Relaxed point defects in PoTeBe2 (Pna21)

Each is one defect in a periodic cell, named by the atoms that it adds and removes. Nearby atoms may have rearranged, and its site needn't be the most stable one. Unless it was free, the lattice is the bulk crystal's, which may come from another functional.

As in place of one Te atom (AsBe48Po24Te23, charge -1), relaxed in r2SCAN:
96
Lattice="-7.0255 -8.1233 -6.7028 -7.0255 8.1233 -6.7028 14.0511 0 -6.7028" pbc="T T T"
Po 2.923 -3.051 -16.754
Po -0.591 -1.007 -16.765
Te -4.075 1.02 -16.755
Te 2.946 1.022 -16.764
Be 0.628 1.08 -15.965
Be 4.128 3.016 -15.963
Be 0.548 -3.094 -15.871
Be -2.961 -0.97 -15.863
Be 4.07 -0.963 -15.864
Po 4.144 -5.062 -13.404
Te 0.567 -3.041 -13.407
Te -9.962 -1.02 -13.401
Te -2.948 -1.019 -13.398
Te 4.11 -1.033 -13.409
Po -6.437 1.015 -13.399
Po 0.604 1.01 -13.411
Po -2.914 3.049 -13.417
Po 4.108 3.045 -13.409
Te 0.573 5.081 -13.395
Be 6.496 -1.252 -12.68
Be 6.587 -4.843 -12.582
Be -4.146 -2.998 -12.567
Be 2.895 -3.004 -12.622
Be -7.652 -1.065 -12.568
Be -0.628 -1.059 -12.597
Be 2.89 5.124 -12.605
Be 6.407 7.087 -12.615
Be 2.983 -7.131 -12.523
Be -0.548 -5.032 -12.517
Be 2.984 0.947 -12.522
Be -11.091 0.975 -12.532
Be -4.064 0.975 -12.511
Be -7.606 3.098 -12.521
Be -0.543 3.09 -12.517
Be 6.488 3.068 -12.53
Te -0.57 -5.082 -10.053
Te 6.47 -5.062 -10.075
Po 2.919 -3.05 -10.066
Po 9.922 -3.051 -10.084
Po 6.442 -1.025 -10.085
Te -4.084 1.019 -10.05
Te 2.951 1.013 -10.052
Te 9.968 1.015 -10.058
Te -7.6 3.046 -10.055
Te -0.569 3.038 -10.052
Te 6.458 3.037 -10.06
Po -4.11 5.072 -10.061
Po 2.919 5.071 -10.054
Po -0.593 7.117 -10.051
Te -7.588 -5.068 -10.024
Po -4.133 -3.055 -10.029
Po -7.605 -1.031 -10.028
Po -0.596 -1.01 -10.049
Be 4.163 -5.119 -9.266
Be 7.649 1.042 -9.258
Be 0.634 -7.057 -9.241
Be -2.889 -5.116 -9.236
Be 0.55 -3.094 -9.165
Be 7.574 -3.087 -9.158
Be -2.976 -0.981 -9.158
Be 4.085 -0.977 -9.175
Be 11.071 -0.989 -9.175
Be -6.407 1.06 -9.24
Be 0.634 1.058 -9.243
Be -2.887 2.997 -9.243
Be 4.145 2.996 -9.247
Be 11.17 2.99 -9.238
Be -6.486 5.031 -9.162
Be 0.546 5.029 -9.159
Be -2.969 7.154 -9.16
Be -6.486 -3.103 -8.934
Po -6.435 -7.075 -6.705
Po -2.949 -5.053 -6.701
As -6.459 -3.044 -6.7
Te 0.565 -3.042 -6.701
Te -2.974 -1.033 -6.705
Te 4.084 -1.017 -6.705
Te 11.108 -1.013 -6.705
Po -6.438 0.975 -6.705
Po 0.585 1.008 -6.696
Po 7.628 1.013 -6.704
Po -2.91 3.049 -6.697
Po 4.102 3.052 -6.7
Te -6.456 5.082 -6.697
Te 0.573 5.081 -6.698
Be -4.359 -2.99 -5.976
Be 2.885 -3 -5.904
Be -0.662 -1.069 -5.901
Be 6.401 -1.06 -5.897
Be -4.139 5.123 -5.894
Be -4.071 0.964 -5.826
Be 2.959 0.966 -5.809
Be -0.544 3.099 -5.781
Po -0.6 -1.014 -3.356
Te 2.944 1.02 -3.348
Be 0.623 1.063 -2.536
